Relaxed crystal structures

K2In2SnO6 (C2/m), relaxed in HSE06:
{"group": "C2/m", "cell": {"a": 5.619, "b": 9.669, "c": 6.57, "beta": 107.01}, "sites": [["K", "4g", 0, 0.1697, 0], ["In", "4h", 0, 0.3346, 0.5], ["Sn", "2c", 0, 0, 0.5], ["O", "4i", 0.2569, 0, 0.3274], ["O", "8j", 0.217, 0.1614, 0.6737]]}

InSbO4 (I41md), relaxed in HSE06:
{"group": "I4_1md", "cell": {"a": 6.736, "c": 6.447}, "sites": [["In", "4a", 0, 0, 0], ["Sb", "4a", 0, 0, 0.5136], ["O", "8b", 0, 0.3078, 0.9852], ["O", "8b", 0, 0.3073, 0.5245]]}

InGeSbO6 (P42nm), relaxed in HSE06:
{"group": "P4_2nm", "cell": {"a": 4.657, "c": 9.218}, "sites": [["In", "2a", 0, 0, 0], ["Ge", "2a", 0, 0, 0.332], ["Sb", "2a", 0, 0, 0.667], ["O", "4c", 0.3204, 0.3204, 0.994], ["O", "4c", 0.2915, 0.2915, 0.3219], ["O", "4c", 0.3021, 0.3021, 0.6817]]}

InTiSbO6 (P42nm), relaxed in HSE06:
{"group": "P4_2nm", "cell": {"a": 4.713, "c": 9.333}, "sites": [["In", "2a", 0, 0, 0], ["Ti", "2a", 0, 0, 0.3296], ["Sb", "2a", 0, 0, 0.6672], ["O", "4c", 0.3188, 0.3188, 0.9993], ["O", "4c", 0.296, 0.296, 0.321], ["O", "4c", 0.2976, 0.2976, 0.6808]]}

InTiTaO6 (P42nm), relaxed in HSE06:
{"group": "P4_2nm", "cell": {"a": 4.735, "c": 9.271}, "sites": [["In", "2a", 0, 0, 0], ["Ti", "2a", 0, 0, 0.3323], ["Ta", "2a", 0, 0, 0.6668], ["O", "4c", 0.3173, 0.3173, 0.9972], ["O", "4c", 0.2925, 0.2925, 0.3183], ["O", "4c", 0.2963, 0.2963, 0.6797]]}

InTiNbO6 (P42nm), relaxed in HSE06:
{"group": "P4_2nm", "cell": {"a": 4.735, "c": 9.253}, "sites": [["In", "2a", 0, 0, 0], ["Ti", "2a", 0, 0, 0.3327], ["Nb", "2a", 0, 0, 0.667], ["O", "4c", 0.1823, 0.1823, 0.4967], ["O", "4c", 0.2041, 0.2041, 0.1794], ["O", "4c", 0.2072, 0.2072, 0.8176]]}

InAlWO6 (P42nm), relaxed in r2SCAN:
{"group": "P4_2nm", "cell": {"a": 4.648, "c": 9.07}, "sites": [["In", "2a", 0, 0, 0], ["Al", "2a", 0, 0, 0.3298], ["W", "2a", 0, 0, 0.667], ["O", "4c", 0.3208, 0.3208, 0.9953], ["O", "4c", 0.2896, 0.2896, 0.3088], ["O", "4c", 0.2927, 0.2927, 0.6804]]}

InAlWO6 (P42nm), relaxed in HSE06:
{"group": "P4_2nm", "cell": {"a": 4.644, "c": 9.045}, "sites": [["In", "2a", 0, 0, 0], ["Al", "2a", 0, 0, 0.3295], ["W", "2a", 0, 0, 0.6668], ["O", "4c", 0.3212, 0.3212, 0.9956], ["O", "4c", 0.2905, 0.2905, 0.308], ["O", "4c", 0.2921, 0.2921, 0.6798]]}

InTiTaO6 (P21/c), relaxed in HSE06:
{"group": "P2_1/c", "cell": {"a": 5.067, "b": 14.222, "c": 5.719, "beta": 90.23}, "sites": [["In", "4e", 0.2531, -0.0004, 0.3165], ["Ta", "4e", 0.2316, 0.332, 0.3341], ["Ti", "4e", 0.7362, 0.3359, 0.6794], ["O", "4e", 0.0512, 0.0983, 0.1023], ["O", "4e", 0.5548, 0.0983, 0.9064], ["O", "4e", 0.097, 0.4191, 0.1215], ["O", "4e", 0.5965, 0.417, 0.8817], ["O", "4e", 0.0923, 0.755, 0.1263], ["O", "4e", 0.596, 0.7578, 0.8709]]}

InTiTaO6 (Pc), relaxed in HSE06:
{"group": "Pc", "cell": {"a": 14.24, "b": 5.703, "c": 5.067, "beta": 90.87}, "sites": [["Ta", "2a", 0, 0.1783, 0.25], ["In", "2a", 0.1732, 0.6846, 0.2438], ["Ta", "2a", 0.3458, 0.179, 0.2396], ["In", "2a", 0.5198, 0.6824, 0.2367], ["Ti", "2a", 0.6784, 0.1656, 0.2255], ["Ti", "2a", 0.8328, 0.6629, 0.236], ["O", "2a", 0.0732, 0.9024, 0.4367], ["O", "2a", 0.9279, 0.8757, 0.0791], ["O", "2a", 0.0895, 0.3826, 0.3947], ["O", "2a", 0.2547, 0.3832, 0.0906], ["O", "2a", 0.4179, 0.8971, 0.4222], ["O", "2a", 0.2709, 0.9, 0.0526], ["O", "2a", 0.4345, 0.383, 0.3929], ["O", "2a", 0.5989, 0.3759, 0.091], ["O", "2a", 0.7585, 0.8675, 0.3959], ["O", "2a", 0.6152, 0.9037, 0.0393], ["O", "2a", 0.7717, 0.3793, 0.4036], ["O", "2a", 0.9153, 0.3795, 0.0661]]}

InTiTaO6 (Pc), relaxed in HSE06:
{"group": "Pc", "cell": {"a": 7.888, "b": 4.77, "c": 5.632, "beta": 93.9}, "sites": [["In", "2a", 0, 0.745, 0], ["Ti", "2a", 0.314, 0.7405, 0.3705], ["Ta", "2a", 0.6544, 0.7506, 0.6539], ["O", "2a", 0.112, 0.0765, 0.8229], ["O", "2a", 0.8759, 0.4287, 0.1833], ["O", "2a", 0.4314, 0.0612, 0.1289], ["O", "2a", 0.2462, 0.4606, 0.5653], ["O", "2a", 0.7427, 0.0431, 0.4471], ["O", "2a", 0.5594, 0.4513, 0.8714]]}
